Relaxed structures from a DFT study of F on O's site in amorphous In-Ga-Zn oxide (In:Ga:Zn = 5:1:6)

They can include metastable forms and reference structures, such as a clean host or a free molecule. Learned potentials proposed many of the starting structures, and made any amorphous part.

A periodic cell (FGa6In30O89Zn36, charge +1), relaxed in r2SCAN:
162
Lattice="12.7773 0 0 0 12.7773 0 0 0 12.7773" pbc="T T T"
In 1.997 4.603 0.056
O 11.84 8.291 0.076
Zn 5.076 8.65 0.104
O 12.526 4.001 0.151
O 7.641 0.138 0.284
Zn 4.233 12.037 0.339
In 1.182 8.488 0.508
O 9.591 9.757 0.479
Zn 9.12 11.61 0.617
In 8.394 5.178 0.715
O 4.3 4.106 0.815
O 7.863 7.13 0.877
Zn 5.102 2.362 1.101
O 10.212 1.778 1.386
O 10.476 5.519 1.415
O 2.583 12.586 1.37
Zn 11.714 0.021 1.493
O 6.868 2.296 1.711
O 12.585 10.94 1.659
In 2 1.888 1.874
In 11.408 3.367 1.852
In 11.168 9.395 1.885
O 5.557 8.787 1.97
O 5.396 11.984 2.008
Zn 6.895 0.409 2.104
O 2.013 4.192 2.164
O 12.757 1.622 2.279
O 10.032 12.057 2.286
In 6.433 6.924 2.441
O 1.919 8.936 2.376
Ga 3.79 4.744 2.52
O 4.429 6.42 2.513
O 7.446 5.002 2.59
O 12.284 7.583 2.749
Zn 3.724 8.299 2.71
O 3.912 1.888 2.781
Zn 5.95 10.361 3.043
Zn 1.161 10.751 3.013
Ga 11.179 6.152 3.068
Zn 9.714 1.165 3.271
Zn 7.424 3.137 3.284
In 3.701 12.399 3.297
O 11.987 4.536 3.44
O 10.225 9.497 3.737
O 7.975 0.274 3.758
O 4.085 10.353 3.774
Zn 9.049 11.246 3.791
O 9.311 3.136 3.851
Zn 1.058 4.29 3.909
O 1.594 12.438 4.086
Zn 0.08 1.101 4.192
O 7.456 10.109 4.221
O 3.911 4.264 4.292
Zn 8.395 5.361 4.315
O 9.921 6.556 4.324
Zn 8.759 8.344 4.312
O 7.236 7.107 4.351
In 0.932 7.841 4.362
O 1.391 2.499 4.586
Ga 4.464 2.475 4.6
O 3.126 7.676 4.565
O 4.878 0.542 4.829
O 0.61 9.972 4.774
O 11.042 1.071 4.881
O 6.323 2.796 4.948
O 1.343 5.779 5.147
In 6.992 0.799 5.49
In 11.346 9.782 5.546
In 3.796 9.376 5.57
In 3.436 5.842 5.724
In 10.042 3.122 5.796
O 9.567 11.148 5.805
O 12.121 7.88 5.862
Zn 10.749 6.562 6.15
In 1.264 11.622 6.08
O 8.344 4.71 6.216
Ga 1.996 2.295 6.286
O 3.807 2.442 6.394
O 5.477 5.669 6.433
In 6.861 7.172 6.428
O 8.627 8.382 6.396
In 7.586 10.305 6.375
Zn 6.559 3.948 6.524
O 11.231 4.687 6.523
O 3.194 11.095 6.48
Zn 4.371 12.572 6.528
In 10.444 0.032 6.707
O 8.509 1.55 6.718
Zn 0.304 5.167 6.659
O 5.593 8.887 6.675
O 6.417 12.005 6.81
O 12.087 11.314 6.931
O 1.377 0.745 7.095
O 2.748 8.141 7.121
O 1.099 3.493 7.364
O 10.803 2.029 7.532
O 3.191 5.238 7.747
Zn 8.907 5.315 8.014
O 10.283 6.75 8.105
Zn 4.516 2.338 8.305
O 4.37 0.379 8.394
Zn 4.994 5.306 8.398
Ga 1.47 7.774 8.365
In 4.372 8.517 8.427
In 12.503 2.433 8.473
O 5.987 3.599 8.469
O 0.666 6.125 8.461
O 7.965 10.108 8.458
O 7.499 6.736 8.555
In 8.964 8.27 8.637
F 12.637 8.668 8.605
Zn 5.779 11.825 8.678
In 8.989 1.807 8.834
Zn 12.605 10.67 8.771
O 9.84 12.668 8.836
O 1.664 11.053 8.88
In 2.252 0.282 9.056
In 2.046 4.353 9.225
O 8.898 3.857 9.257
Zn 11.729 6.198 9.264
O 4.673 10.306 9.357
O 2.957 2.369 9.55
O 4.874 6.863 9.533
O 0.277 0.928 9.779
O 2.489 8.327 9.829
O 0.153 3.77 10.029
In 8.936 11.11 9.996
O 11.32 10.692 10.172
Zn 7.124 3.754 10.252
Zn 6.626 6.892 10.402
O 6.825 11.854 10.393
O 7.584 1.812 10.617
O 9.273 8.974 10.621
In 2.813 10.405 10.584
In 11.404 12.731 10.639
O 10.694 2.1 10.846
Zn 10.219 4.07 10.759
O 10.851 5.873 10.889
Zn 3.238 6.905 10.854
Zn 5.927 10.182 10.874
O 2.991 4.977 11.008
O 2.674 12.523 11.144
Zn 3.332 1.616 11.352
O 6.634 5.2 11.415
Ga 6.607 0.51 11.55
O 6.604 8.527 11.491
In 0.069 2.333 11.621
Zn 10.972 9.379 11.55
O 9.615 12.344 11.622
O 1.405 10.104 12.076
O 4.422 10.378 12.152
O 4.996 1.073 12.283
O 9.008 3.75 12.264
Zn 4.956 5.392 12.305
In 9.12 1.676 12.387
Zn 8.321 8.532 12.419
O 12.507 0.353 12.453
O 4.065 7.088 12.549
O 2.026 2.449 12.564
In 11.849 6.107 12.664
O 1.123 6.499 12.701
Zn 1.281 11.925 12.738

A periodic cell (FGa6In30O89Zn36, charge +1), relaxed in HSE06:
162
Lattice="12.7773 0 0 0 12.7773 0 0 0 12.7773" pbc="T T T"
O 12.549 4.004 0.139
In 1.992 4.602 0.054
O 11.849 8.295 0.072
Zn 5.091 8.644 0.1
O 7.67 0.175 0.281
Zn 4.269 12.027 0.355
In 1.181 8.499 0.504
O 9.593 9.749 0.49
Zn 9.144 11.617 0.608
O 4.295 4.094 0.815
In 8.462 5.166 0.788
O 7.848 7.09 0.86
Zn 5.104 2.354 1.095
O 10.202 1.853 1.406
O 10.514 5.534 1.405
O 2.605 12.585 1.366
Zn 11.745 12.767 1.5
O 12.57 10.909 1.683
O 6.843 2.292 1.756
In 11.485 3.357 1.837
In 2.017 1.874 1.853
In 11.171 9.371 1.886
O 5.555 8.762 1.977
O 5.414 11.979 2.023
Zn 6.913 0.408 2.114
O 2.016 4.178 2.153
O 0.006 1.608 2.268
O 10.032 12.103 2.274
In 6.441 6.91 2.443
O 1.929 8.917 2.359
Ga 3.789 4.726 2.517
O 4.451 6.391 2.52
O 7.472 5.003 2.616
Zn 3.719 8.254 2.706
O 3.896 1.879 2.791
O 12.283 7.584 2.77
Zn 1.178 10.724 3.005
Ga 11.191 6.146 3.072
Zn 5.942 10.338 3.054
Zn 9.72 1.197 3.285
Zn 7.416 3.139 3.314
In 3.714 12.397 3.298
O 11.999 4.532 3.42
O 10.233 9.512 3.73
O 7.984 0.281 3.778
O 4.082 10.357 3.783
Zn 9.068 11.265 3.79
O 9.289 3.135 3.912
Zn 1.069 4.284 3.909
O 1.606 12.424 4.076
Zn 0.088 1.101 4.189
O 7.469 10.124 4.225
O 3.897 4.255 4.29
Zn 8.403 5.377 4.345
O 9.928 6.565 4.313
O 7.234 7.116 4.348
Zn 8.758 8.362 4.322
In 0.921 7.832 4.38
O 1.372 2.502 4.609
Ga 4.449 2.464 4.606
O 3.105 7.662 4.572
O 4.872 0.534 4.834
O 0.622 9.959 4.772
O 11.056 1.057 4.891
O 6.301 2.785 4.967
O 1.335 5.774 5.153
In 6.986 0.803 5.492
In 11.362 9.797 5.525
In 3.775 9.363 5.557
In 3.423 5.824 5.72
In 10.024 3.138 5.829
O 9.593 11.153 5.808
O 12.105 7.899 5.856
In 1.271 11.617 6.057
O 8.336 4.71 6.233
Zn 10.744 6.572 6.153
Ga 1.978 2.282 6.3
O 3.783 2.436 6.385
O 5.46 5.693 6.419
In 6.825 7.206 6.414
O 8.59 8.395 6.396
In 7.614 10.332 6.366
Zn 6.541 3.966 6.519
O 11.229 4.699 6.514
O 3.179 11.068 6.474
Zn 4.367 12.538 6.524
In 10.46 0.038 6.705
O 8.5 1.538 6.726
Zn 0.31 5.15 6.676
O 5.555 8.893 6.668
O 6.426 12.006 6.804
O 12.103 11.315 6.912
O 1.4 0.714 7.086
O 2.724 8.146 7.128
O 1.074 3.463 7.384
O 10.794 2.037 7.534
O 3.172 5.203 7.73
Zn 8.869 5.333 8.03
O 10.252 6.769 8.108
Zn 4.5 2.329 8.283
O 4.363 0.369 8.383
O 5.965 3.6 8.446
Zn 4.975 5.314 8.383
Ga 1.464 7.769 8.38
In 4.34 8.542 8.41
O 8.003 10.137 8.439
In 12.471 2.443 8.499
O 0.657 6.125 8.471
O 7.477 6.766 8.535
In 8.936 8.283 8.63
F 12.633 8.668 8.614
Zn 5.778 11.829 8.681
In 8.962 1.801 8.812
Zn 12.611 10.676 8.761
O 9.853 12.689 8.834
O 1.669 11.06 8.908
In 2.245 0.281 9.049
O 8.903 3.844 9.247
In 2.043 4.334 9.225
Zn 11.705 6.227 9.25
O 4.673 10.303 9.359
O 2.957 2.358 9.547
O 4.846 6.888 9.491
O 0.26 0.925 9.767
O 2.477 8.333 9.835
O 0.17 3.75 10.037
In 8.958 11.123 9.983
Zn 7.111 3.738 10.23
O 11.335 10.718 10.178
Zn 6.586 6.899 10.385
O 6.841 11.851 10.393
O 7.6 1.802 10.592
O 9.276 8.992 10.603
In 2.82 10.407 10.586
In 11.403 12.745 10.653
Zn 10.18 4.076 10.777
Zn 3.251 6.906 10.844
O 10.718 2.115 10.907
O 10.878 5.858 10.896
Zn 5.928 10.185 10.871
O 2.949 4.983 11.004
O 2.672 12.526 11.128
Zn 3.344 1.606 11.347
O 6.557 5.19 11.323
Ga 6.637 0.512 11.544
O 6.615 8.532 11.485
In 0.08 2.33 11.621
Zn 10.965 9.394 11.55
O 9.617 12.347 11.612
O 1.435 10.108 12.089
O 4.431 10.378 12.148
O 5.019 1.063 12.271
O 8.931 3.761 12.257
Zn 4.947 5.375 12.3
In 9.139 1.697 12.403
Zn 8.325 8.518 12.42
O 12.519 0.352 12.453
O 4.08 7.084 12.537
O 2.03 2.446 12.561
In 11.871 6.116 12.654
O 1.127 6.502 12.746
Zn 1.322 11.95 12.696

A periodic cell (FGa6In30O89Zn36, charge -1), relaxed in r2SCAN:
162
Lattice="12.7773 0 0 0 12.7773 0 0 0 12.7773" pbc="T T T"
In 1.845 4.71 0.047
O 12.457 4.034 0.079
Zn 5.074 8.693 0.054
O 0.953 6.608 0.203
O 11.591 8.486 0.224
O 7.667 0.155 0.252
Zn 4.267 12.036 0.34
In 0.933 8.677 0.609
Zn 9.007 11.512 0.623
O 4.299 4.08 0.743
O 7.743 6.991 0.734
In 8.409 5.093 0.782
O 9.047 9.665 1.024
Zn 5.141 2.383 1.067
O 2.616 12.613 1.329
Zn 11.764 0.001 1.433
O 10.264 1.732 1.453
O 10.463 5.561 1.462
O 6.91 2.369 1.677
O 12.686 10.841 1.72
In 2.051 1.918 1.789
In 11.464 3.372 1.826
O 5.601 8.796 1.918
In 10.944 9.652 1.989
O 5.437 11.986 1.98
Zn 6.883 0.471 2.069
O 2.035 4.195 2.123
O 0.041 1.597 2.221
O 10.148 11.865 2.223
O 4.514 6.369 2.326
In 6.496 6.949 2.426
O 1.972 8.838 2.391
Ga 3.836 4.708 2.463
Zn 3.799 8.241 2.614
O 3.95 1.872 2.736
O 7.504 5.006 2.683
O 12.236 7.697 2.852
Zn 5.997 10.354 3.025
Ga 11.202 6.205 3.096
Zn 1.233 10.636 3.108
Zn 9.839 1.178 3.344
Zn 7.479 3.105 3.322
In 3.732 12.386 3.291
O 12.022 4.572 3.413
O 8.023 0.401 3.636
O 4.115 10.327 3.733
Zn 1.078 4.208 3.877
Zn 9.046 11.385 3.897
O 9.368 3.093 3.954
Zn 0.184 0.939 4.123
O 10.307 9.669 4.064
O 1.659 12.302 4.137
O 4.018 4.231 4.226
In 1.141 7.655 4.215
O 7.267 7.212 4.35
O 7.471 10.172 4.258
Zn 8.381 5.482 4.354
O 9.972 6.592 4.409
Zn 8.76 8.492 4.42
O 1.411 2.425 4.503
O 3.327 7.563 4.479
Ga 4.555 2.43 4.565
O 4.976 0.5 4.77
O 11.168 0.762 4.777
O 6.385 2.751 4.934
O 0.926 9.742 4.891
O 1.501 5.67 5.069
In 7.173 0.702 5.537
In 3.794 9.323 5.519
In 11.723 9.401 5.567
In 3.569 5.769 5.719
In 9.863 3.253 5.933
O 12.357 7.474 5.852
O 8.895 11.89 5.882
Ga 1.952 2.284 6.232
Zn 10.727 6.44 6.243
In 1.353 11.518 6.221
O 3.779 2.337 6.313
O 8.39 4.911 6.279
O 5.597 5.616 6.443
In 6.913 7.172 6.47
O 8.628 8.48 6.462
In 7.451 10.36 6.475
O 3.318 11.059 6.495
Zn 4.355 12.667 6.506
Zn 6.744 3.756 6.631
Zn 0.382 5.354 6.629
O 11.308 4.567 6.742
O 5.633 8.898 6.67
In 10.615 12.682 6.677
O 12.029 11.11 6.774
O 8.096 2.077 6.893
O 6.31 12.088 6.916
O 1.328 0.715 6.992
O 2.802 8.032 7.034
O 1.076 3.518 7.29
O 10.675 1.918 7.403
O 3.3 4.991 7.673
Zn 8.924 5.385 8.184
O 10.348 6.797 8.166
Ga 1.27 8.075 8.197
Zn 4.398 2.454 8.258
In 12.245 2.772 8.329
O 4.229 0.481 8.4
Zn 5.046 5.328 8.391
O 0.723 6.252 8.392
In 4.318 8.553 8.388
O 5.96 3.591 8.523
O 7.96 10.098 8.536
O 7.538 6.786 8.621
Zn 12.723 10.104 8.604
In 9.01 8.308 8.71
Zn 5.625 11.962 8.745
In 8.908 1.77 8.838
O 1.553 11.196 8.794
O 9.828 12.662 8.841
In 2.101 0.436 9.018
In 1.969 4.466 9.163
O 8.902 3.84 9.284
O 4.641 10.354 9.328
Zn 11.825 6.236 9.42
O 4.849 6.887 9.489
O 0.144 1.173 9.625
O 2.873 2.484 9.561
O 2.506 8.454 9.703
O 12.763 3.967 9.945
O 11.44 10.659 9.941
In 8.93 11.118 10.039
Zn 7.071 3.726 10.244
Zn 6.574 6.897 10.429
O 6.8 11.887 10.391
F 12.459 7.835 10.5
In 2.749 10.476 10.502
In 11.474 12.673 10.5
O 7.59 1.808 10.622
O 9.347 9.035 10.727
Zn 10.16 4.039 10.827
Zn 3.151 7.02 10.78
Zn 5.905 10.185 10.811
O 10.652 2.064 10.857
O 10.669 5.851 10.944
O 2.742 5.138 10.992
O 2.591 12.597 11.071
Zn 11.27 9.243 11.243
Zn 3.309 1.673 11.321
O 6.557 5.172 11.369
Ga 6.594 0.537 11.543
In 0.023 2.392 11.503
O 6.621 8.564 11.457
O 9.737 12.212 11.674
O 1.359 10.162 12.041
O 4.396 10.421 12.101
O 4.976 1.088 12.258
Zn 4.937 5.471 12.348
O 12.51 0.356 12.36
In 9.196 1.59 12.416
O 9.007 3.653 12.357
O 4.05 7.153 12.447
Zn 8.327 8.521 12.45
O 1.966 2.518 12.494
In 11.717 6.277 12.642
Zn 1.329 12.002 12.669

A periodic cell (FGa6In30O89Zn36, charge -1), relaxed in HSE06:
162
Lattice="12.7773 0 0 0 12.7773 0 0 0 12.7773" pbc="T T T"
In 1.838 4.703 0.046
O 12.478 4.021 0.073
Zn 5.074 8.669 0.052
O 7.692 0.2 0.249
O 0.953 6.601 0.202
O 11.598 8.49 0.232
Zn 4.281 12.035 0.337
In 0.932 8.661 0.621
Zn 9.013 11.525 0.605
O 7.733 6.955 0.731
O 4.299 4.073 0.757
In 8.47 5.09 0.836
O 9.062 9.672 0.992
Zn 5.147 2.378 1.063
O 2.633 12.61 1.341
O 10.495 5.581 1.441
Zn 11.777 12.763 1.45
O 10.266 1.783 1.467
O 6.889 2.366 1.723
O 12.672 10.846 1.744
In 2.066 1.907 1.781
In 11.531 3.36 1.816
O 5.587 8.767 1.927
In 10.936 9.674 1.976
O 5.449 11.983 1.982
Zn 6.896 0.471 2.08
O 2.032 4.186 2.115
O 0.064 1.593 2.213
O 10.139 11.877 2.203
O 4.52 6.344 2.368
In 6.491 6.925 2.421
O 1.977 8.839 2.382
Ga 3.828 4.69 2.472
Zn 3.788 8.206 2.627
O 3.936 1.871 2.746
O 7.531 5.005 2.696
O 12.267 7.678 2.853
Zn 5.984 10.333 3.024
Ga 11.215 6.205 3.088
Zn 1.257 10.634 3.095
In 3.752 12.386 3.29
Zn 9.838 1.216 3.362
Zn 7.474 3.11 3.354
O 12.024 4.568 3.39
O 8.031 0.41 3.656
O 4.117 10.339 3.755
Zn 1.082 4.217 3.881
Zn 9.054 11.399 3.898
O 9.351 3.091 4.01
O 10.316 9.677 4.043
Zn 0.19 0.946 4.117
O 1.673 12.313 4.13
O 3.986 4.22 4.239
In 1.123 7.665 4.238
O 7.25 7.218 4.338
O 7.478 10.182 4.251
Zn 8.384 5.508 4.374
O 9.967 6.621 4.37
Zn 8.752 8.503 4.413
O 1.384 2.436 4.529
O 3.29 7.571 4.496
Ga 4.54 2.423 4.575
O 4.975 0.5 4.767
O 11.178 0.721 4.762
O 0.933 9.763 4.88
O 6.364 2.744 4.958
O 1.475 5.679 5.087
In 7.181 0.714 5.543
In 3.771 9.33 5.525
In 11.734 9.456 5.537
In 3.536 5.769 5.723
O 12.337 7.543 5.841
O 8.906 11.892 5.888
In 9.858 3.291 5.966
Ga 1.936 2.274 6.244
Zn 10.724 6.5 6.218
In 1.344 11.543 6.187
O 3.756 2.304 6.311
O 8.36 4.918 6.285
O 5.555 5.656 6.431
O 8.582 8.486 6.448
In 6.869 7.201 6.45
In 7.452 10.374 6.453
O 3.287 11.065 6.49
Zn 4.362 12.651 6.502
Zn 6.734 3.765 6.631
Zn 0.356 5.313 6.649
O 11.266 4.646 6.674
O 5.608 8.922 6.667
In 10.612 12.7 6.665
O 12.036 11.139 6.756
O 8.125 2.067 6.891
O 6.32 12.093 6.903
O 1.313 0.712 7.024
O 2.802 8.038 7.04
O 1.04 3.491 7.297
O 10.711 1.938 7.393
O 3.269 4.959 7.664
Zn 4.384 2.443 8.249
Zn 8.915 5.41 8.174
O 10.317 6.846 8.156
Ga 1.265 8.075 8.194
O 4.245 0.466 8.4
In 12.319 2.622 8.375
Zn 5.018 5.327 8.369
O 0.714 6.242 8.398
In 4.3 8.565 8.388
O 5.945 3.59 8.492
O 7.991 10.137 8.504
O 7.518 6.807 8.598
Zn 12.733 10.12 8.622
In 8.967 8.327 8.693
Zn 5.638 11.943 8.741
In 8.921 1.78 8.826
O 9.849 12.691 8.838
O 1.579 11.18 8.852
In 2.142 0.391 9.033
In 1.952 4.449 9.167
O 8.921 3.843 9.266
O 4.649 10.342 9.337
Zn 11.801 6.311 9.385
O 4.827 6.893 9.457
O 2.867 2.458 9.556
O 0.175 1.088 9.674
O 2.508 8.449 9.71
O 0.022 3.866 9.946
O 11.427 10.669 9.951
In 8.951 11.134 10.013
Zn 7.075 3.719 10.211
Zn 6.544 6.899 10.405
O 6.816 11.884 10.398
F 12.452 7.859 10.513
In 2.757 10.449 10.528
In 11.472 12.658 10.54
O 7.609 1.807 10.594
O 9.324 9.044 10.701
Zn 10.162 4.035 10.826
Zn 3.158 7.004 10.777
Zn 5.906 10.192 10.826
O 10.681 2.062 10.901
O 10.725 5.832 10.934
O 2.714 5.123 10.991
O 2.628 12.579 11.094
Zn 11.233 9.237 11.244
Zn 3.319 1.663 11.321
O 6.496 5.161 11.289
Ga 6.626 0.548 11.532
In 0.044 2.364 11.523
O 6.615 8.556 11.453
O 9.724 12.218 11.656
O 1.39 10.145 12.079
O 4.405 10.408 12.111
O 5.005 1.089 12.247
O 8.96 3.673 12.34
Zn 4.928 5.435 12.328
O 12.519 0.341 12.379
In 9.213 1.621 12.43
O 4.055 7.125 12.447
O 1.979 2.507 12.504
Zn 8.309 8.508 12.453
In 11.735 6.286 12.628
Zn 1.353 11.995 12.668

A periodic cell (Ga6In30O90Zn36), relaxed in r2SCAN:
162
Lattice="12.7773 0 0 0 12.7773 0 0 0 12.7773" pbc="T T T"
O 12.44 4.016 0.148
O 1.052 6.527 0.077
O 11.834 8.389 0.149
Zn 5.055 8.803 0.073
O 7.599 0.044 0.29
Zn 4.262 12.06 0.37
In 1.161 8.564 0.458
O 4.237 4.079 0.623
O 9.582 9.743 0.591
In 8.326 5.214 0.733
Zn 9.119 11.601 0.658
Zn 5.132 2.396 1.007
O 7.932 7.191 0.955
O 10.294 1.542 1.346
O 2.584 12.634 1.311
Zn 11.797 0.007 1.431
O 6.936 2.355 1.541
O 10.459 5.536 1.534
In 2.012 1.93 1.759
In 11.229 3.356 1.821
O 12.665 10.904 1.75
O 5.594 8.816 1.947
O 5.386 11.995 2.035
Zn 6.845 0.467 2.071
O 2.042 4.203 2.099
O 4.608 6.311 2.057
In 11.115 9.521 2.085
O 0.011 1.625 2.244
Ga 3.853 4.67 2.389
O 1.977 8.765 2.356
O 10.101 11.832 2.364
In 6.534 7.009 2.52
Zn 3.813 8.172 2.557
O 3.953 1.91 2.683
O 7.456 5.024 2.66
O 12.237 7.586 2.774
Zn 5.95 10.38 3.093
Zn 1.213 10.589 3.112
Zn 9.771 1.024 3.235
Zn 7.491 3.088 3.207
Ga 11.181 6.141 3.179
In 3.664 12.425 3.285
O 11.909 4.443 3.543
O 9.454 3.056 3.601
O 7.946 0.35 3.661
O 4.053 10.361 3.728
Zn 1.028 4.16 3.805
Zn 9.043 11.277 3.948
Zn 0.189 0.989 4.123
O 4.2 4.266 4.119
In 1.173 7.577 4.14
O 1.586 12.285 4.126
O 10.425 9.554 4.179
O 7.495 10.061 4.248
Zn 8.292 5.388 4.408
O 9.912 6.502 4.45
O 7.26 7.149 4.447
O 3.438 7.479 4.414
O 1.48 2.424 4.503
Ga 4.604 2.455 4.546
Zn 8.862 8.371 4.5
O 4.826 0.54 4.824
O 11.129 1.104 4.834
O 6.464 2.686 4.833
O 0.961 9.652 4.888
O 1.62 5.593 4.963
In 10.373 3.233 5.442
In 3.732 9.283 5.457
In 7.099 0.638 5.565
O 12.383 7.232 5.641
In 3.666 5.653 5.653
In 11.848 9.268 5.811
O 8.884 11.884 5.882
Ga 2.06 2.33 6.227
O 8.566 4.574 6.191
In 1.332 11.529 6.189
O 3.867 2.632 6.323
Zn 10.736 6.343 6.252
Zn 0.495 5.395 6.54
O 5.699 5.449 6.476
In 6.85 7.149 6.538
O 8.626 8.391 6.507
In 7.481 10.281 6.469
O 3.256 10.957 6.528
Zn 4.301 12.535 6.5
Zn 6.796 3.636 6.625
O 11.49 4.498 6.645
In 10.548 0.005 6.678
O 5.572 8.831 6.652
O 12.02 11.285 6.707
O 6.221 11.9 6.817
O 1.478 0.728 6.931
O 2.723 8.077 6.975
O 7.488 1.849 7.231
O 10.443 2.058 7.326
O 1.111 3.494 7.301
O 3.229 5.26 7.661
O 12.511 8.864 7.857
Zn 8.838 5.236 8.067
O 10.315 6.597 8.148
Ga 1.291 7.94 8.148
In 12.145 2.814 8.219
O 4.228 0.456 8.341
Zn 4.513 2.386 8.282
In 4.245 8.566 8.34
Zn 4.989 5.328 8.416
O 0.682 6.202 8.409
O 8.019 10.044 8.515
O 7.534 6.719 8.636
In 9.061 8.208 8.711
Zn 12.529 10.55 8.737
Zn 5.643 11.955 8.69
In 8.774 1.833 8.848
O 5.874 3.668 8.771
O 1.53 11.219 8.762
O 9.804 12.739 8.826
In 2.057 0.482 8.985
In 1.971 4.409 9.099
O 4.625 10.333 9.315
O 8.816 3.884 9.409
Zn 11.802 5.972 9.362
O 0.065 1.22 9.531
O 2.889 2.468 9.525
O 4.857 6.95 9.492
O 2.366 8.445 9.654
O 12.667 3.997 9.865
In 8.939 11.132 9.995
O 11.314 10.746 10.181
O 6.796 11.908 10.326
Zn 6.987 3.819 10.396
Zn 6.57 6.917 10.443
In 11.362 0.048 10.535
In 2.763 10.516 10.451
Zn 3.153 6.993 10.705
O 9.315 8.98 10.68
O 7.552 1.874 10.783
Zn 5.927 10.189 10.775
O 10.616 2.137 10.886
Zn 10.139 4.128 10.874
O 2.709 5.138 10.885
O 10.791 5.948 10.982
O 2.554 12.615 11.01
Zn 3.307 1.667 11.289
In 12.739 2.449 11.487
O 6.614 8.58 11.51
Ga 6.575 0.489 11.566
Zn 10.977 9.47 11.627
O 9.62 12.322 11.636
O 6.675 5.31 11.659
O 1.447 10.172 12.03
O 4.434 10.499 12.071
O 4.945 1.061 12.246
O 12.519 0.382 12.331
In 9.076 1.649 12.422
O 1.933 2.499 12.441
O 3.942 7.324 12.405
Zn 8.339 8.553 12.44
O 9.23 3.729 12.561
Zn 4.988 5.727 12.645
Zn 1.326 12.029 12.616
In 1.935 4.644 12.754
In 11.778 6.192 12.774
